Crystal record: BiSnO2Br (Fmm2)

This crystal was built from LaPbO2Br (I4mm; itself a constructed crystal) by replacing Pb by Sn, then rearranging the La and Sn atoms into a pattern of space group Fmm2, then replacing La by Bi.

Method
The geometry is from HSE06 (VASP, 520 eV cutoff) under symmetry constraints. Values from r2SCAN (VASP) and the machine-learned potential MACE-MPA-0 follow a separate relaxation.

Computing times, on virtual CPUs of a shared AMD EPYC server
Method | k-points | One run
HSE06 (VASP) | 2×2×2 | 5.7 min on 16 CPUs
r2SCAN (VASP) | 5×5×5 | 3 min on 12 CPUs
MACE-MPA-0 | n/a | under 1 s on 1 CPU
One run is the wall time to compute the 15-atom cell from scratch, at fixed geometry with those k-points, plus any analysis of its bands, orbitals and charges, which differs between methods. Semilocal runs correct the energies, forces and stresses of HSE06 (VASP) for a coarse k-mesh, and a single run's time leaves them out.

Spin-orbit coupling is left out of the properties listed below, though the crystal holds Bi. The formation energy's elemental references include the Br2 molecule. The HSE06 k-mesh is coarse, which can put its gap about 0.1 eV off.

Structure
The crystal is orthorhombic (Fmm2). Its primitive cell in extended XYZ format, in Å:
15
Lattice="-3.9202 -3.9202 0 -1.9601 -1.9601 6.4589 -3.9264 7.8465 0" pbc="T T T"
O -7.845 1.965 5.24
O -3.901 1.992 5.375
O -3.943 -1.988 5.375
O -5.885 3.925 5.24
O -5.912 -0.019 5.375
O -5.852 -3.897 5.375
Br -5.9 1.979 2.343
Br -1.962 1.962 2.12
Br -5.871 5.871 2.343
Bi -3.934 -3.906 4.12
Bi -3.911 3.911 4.12
Bi -3.922 0.002 0.055
Sn -3.922 0.002 4.159
Sn -7.824 3.904 0.029
Sn -3.947 3.947 0.029

Properties
Property | Method and value
Band gap (eV) | HSE06 gives 1.96, r2SCAN gives 1.41
Formation energy (eV/atom) | HSE06 gives −1.181, r2SCAN gives −1.329, MACE-MPA-0 gives −1.356
Volume per atom (Å³) | HSE06 gives 19.87, r2SCAN gives 19.87, MACE-MPA-0 gives 20.66
Bulk modulus (GPa) | MACE-MPA-0 gives 49

In HSE06 the gap is indirect. PBEsol in the program VASP disagrees on the band gap, giving 0.79 eV.

Stability
At 0 K, MACE-MPA-0 finds no imaginary vibration in a supercell of 30 atoms.